Relaxed structures: F-43m ZnSe(110) on Fm-3m HgF2(110)

1 cell of ZnSe(110) on 1 of HgF2(110), with [1-10] along [1-10]; the film is strained by −1.9% and −1.9% in the plane and +1.4% along its normal. The learned potential PET-MAD placed the film on the substrate, for up to three pairs of terminations. DFT then relaxed up to 6 Å on each side of the interface, with the rest of the substrate held and the rest of the film rigid, and the same atoms of each slab alone.

The interface (24 F, 12 Hg, 10 Se and 10 Zn atoms), relaxed in r2SCAN+rVV10:
56
Lattice="3.9174 0 0 0 5.54 0 0 0 56" pbc="T T F"
F 0.389 1.44 6.909
F 3.524 4.096 6.918
Hg 1.958 2.766 7.029
F 2.148 1.333 9.037
F 1.766 4.19 9.043
Hg 3.913 5.534 8.964
F 0.07 1.396 10.994
Hg 1.96 2.77 10.998
F 3.846 4.145 10.996
Hg 0 0 12.947
F 1.959 1.385 12.947
F 1.959 4.155 12.947
F 0 1.385 14.906
Hg 1.959 2.77 14.906
F 0 4.155 14.906
Hg 0 0 16.865
F 1.959 1.385 16.865
F 1.959 4.155 16.865
F 0 1.385 18.823
Hg 1.959 2.77 18.823
F 0 4.155 18.823
Hg 0 0 20.782
F 1.959 1.385 20.782
F 1.959 4.155 20.782
F 0 1.385 22.741
Hg 1.959 2.77 22.741
F 0 4.155 22.741
F 1.959 1.34 24.604
Hg 0.001 5.522 24.681
F 1.959 4.104 24.818
F 0.001 1.316 26.527
Hg 1.96 2.708 26.619
F 0.001 4.148 26.887
F 1.96 1.47 28.423
Hg 0.002 5.425 28.665
F 1.96 3.951 29.155
Zn 1.961 2.461 30.363
Se 0.002 1.127 30.828
Se 1.962 3.778 32.613
Zn 0.004 5.164 32.779
Se 0.004 1.052 34.733
Zn 1.963 2.481 34.661
Se 1.963 3.801 36.727
Zn 0.004 5.217 36.727
Se 0.004 1.031 38.752
Zn 1.963 2.447 38.752
Se 1.963 3.801 40.776
Zn 0.004 5.217 40.776
Se 0.004 1.031 42.801
Zn 1.963 2.447 42.801
Se 1.964 3.779 44.845
Zn 0.006 5.204 44.793
Se 0.004 1.036 46.812
Zn 1.964 2.467 46.936
Zn 0.001 4.806 48.396
Se 1.961 3.663 49.048

The strained slab of F-43m ZnSe(110) alone (10 Se and 10 Zn atoms), relaxed in r2SCAN+rVV10:
20
Lattice="3.9174 0 0 0 5.54 0 0 0 32" pbc="T T F"
Se 0.004 0.901 6.716
Zn 1.962 2.044 7.367
Zn 0.008 5.245 8.828
Se 1.965 3.815 8.952
Se 0.007 1.018 10.92
Zn 1.967 2.442 10.969
Se 1.966 3.81 12.963
Zn 0.007 5.226 12.963
Se 0.007 1.04 14.988
Zn 1.966 2.456 14.988
Se 1.966 3.81 17.012
Zn 0.007 5.226 17.012
Se 0.007 1.04 19.037
Zn 1.966 2.456 19.037
Zn 0.008 5.213 21.029
Se 1.966 3.788 21.081
Se 0.007 1.044 23.048
Zn 1.967 2.476 23.172
Zn 0.003 4.814 24.633
Se 1.964 3.672 25.284
